Relaxed crystal structures

GdSBr (P21/c), relaxed in r2SCAN+D3:
{"group": "P2_1/c", "cell": {"a": 6.793, "b": 6.923, "c": 6.785, "beta": 99.35}, "sites": [["Gd", "4e", 0.3196, 0.0371, 0.2094], ["S", "4e", 0.4429, 0.7606, 0.4922], ["Br", "4e", 0.0831, 0.382, 0.2881]]}

GdSI (Pmmn), relaxed in r2SCAN+D3:
{"group": "Pmmn", "origin": 2, "cell": {"a": 4.234, "b": 5.37, "c": 9.254}, "sites": [["Gd", "2b", 0.25, 0.75, 0.1246], ["S", "2a", 0.25, 0.25, 0.0677], ["I", "2a", 0.25, 0.25, 0.6362]]}

GdCuS2 (P21/c), relaxed in r2SCAN+D3:
{"group": "P2_1/c", "cell": {"a": 6.362, "b": 7.011, "c": 6.713, "beta": 97.59}, "sites": [["Gd", "4e", 0.308, 0.0505, 0.1978], ["Cu", "4e", 0.0794, 0.6587, 0.0539], ["S", "4e", 0.0909, 0.3864, 0.2796], ["S", "4e", 0.4203, 0.7737, 0.5015]]}

GdSI (P21/c), relaxed in r2SCAN+D3:
{"group": "P2_1/c", "cell": {"a": 7.037, "b": 7.154, "c": 6.897, "beta": 98.15}, "sites": [["Gd", "4e", 0.3364, 0.0313, 0.2155], ["S", "4e", 0.4469, 0.7608, 0.4939], ["I", "4e", 0.0946, 0.3978, 0.2707]]}

Gd2TeS2 (P-3m1), relaxed in r2SCAN+D3:
{"group": "P-3m1", "cell": {"a": 4.507, "c": 7.62}, "sites": [["Gd", "2d", "1/3", "2/3", 0.2674], ["S", "2d", "1/3", "2/3", 0.6348], ["Te", "1a", 0, 0, 0]]}

CaGd2Te2S2 (R-3m), relaxed in r2SCAN+D3:
{"group": "R-3m", "cell": {"a": 4.502, "c": 33.757}, "sites": [["Ca", "3b", 0, 0, 0.5], ["Gd", "6c", 0, 0, 0.2807], ["S", "6c", 0, 0, 0.3638], ["Te", "6c", 0, 0, 0.113]]}

GdTeS (Cmce), relaxed in PBE:
{"group": "Cmce", "cell": {"a": 14.524, "b": 6.798, "c": 6.777}, "sites": [["Gd", "8d", 0.1576, 0, 0], ["Te", "8f", 0, 0.1466, 0.352], ["S", "8e", 0.25, 0.2575, 0.25]]}

GdSeS (Cmce), relaxed in r2SCAN+D3:
{"group": "Cmce", "cell": {"a": 13.813, "b": 6.507, "c": 6.489}, "sites": [["Gd", "8d", 0.1475, 0, 0], ["Se", "8f", 0, 0.1306, 0.3686], ["S", "8e", 0.25, 0.2583, 0.25]]}

Gd6Te2S7 (P-31m), relaxed in r2SCAN+D3:
{"group": "P-31m", "cell": {"a": 7.744, "c": 7.452}, "sites": [["Gd", "6k", 0.3239, 0, 0.2589], ["S", "6k", 0.3369, 0, 0.6365], ["S", "1a", 0, 0, 0], ["Te", "2c", "1/3", "2/3", 0]]}

Gd4TeSeS4 (P2/m), relaxed in r2SCAN+D3:
{"group": "P2/m", "cell": {"a": 7.771, "b": 4.453, "c": 7.46, "beta": 89.73}, "sites": [["Gd", "2m", 0.3385, 0, 0.2537], ["Gd", "2n", 0.8305, 0.5, 0.2649], ["S", "2m", 0.3349, 0, 0.6337], ["S", "2n", 0.8327, 0.5, 0.6395], ["Te", "1a", 0, 0, 0], ["Se", "1e", 0.5, 0.5, 0]]}

Gd2S3 (Pnma), relaxed in PBE:
{"group": "Pnma", "cell": {"a": 7.38, "b": 3.948, "c": 15.313}, "sites": [["Gd", "4c", 0.2342, 0.25, 0.4575], ["Gd", "4c", 0.1415, 0.75, 0.2053], ["S", "4c", 0.0105, 0.75, 0.392], ["S", "4c", 0.3502, 0.25, 0.2813], ["S", "4c", 0.1248, 0.25, 0.0678]]}
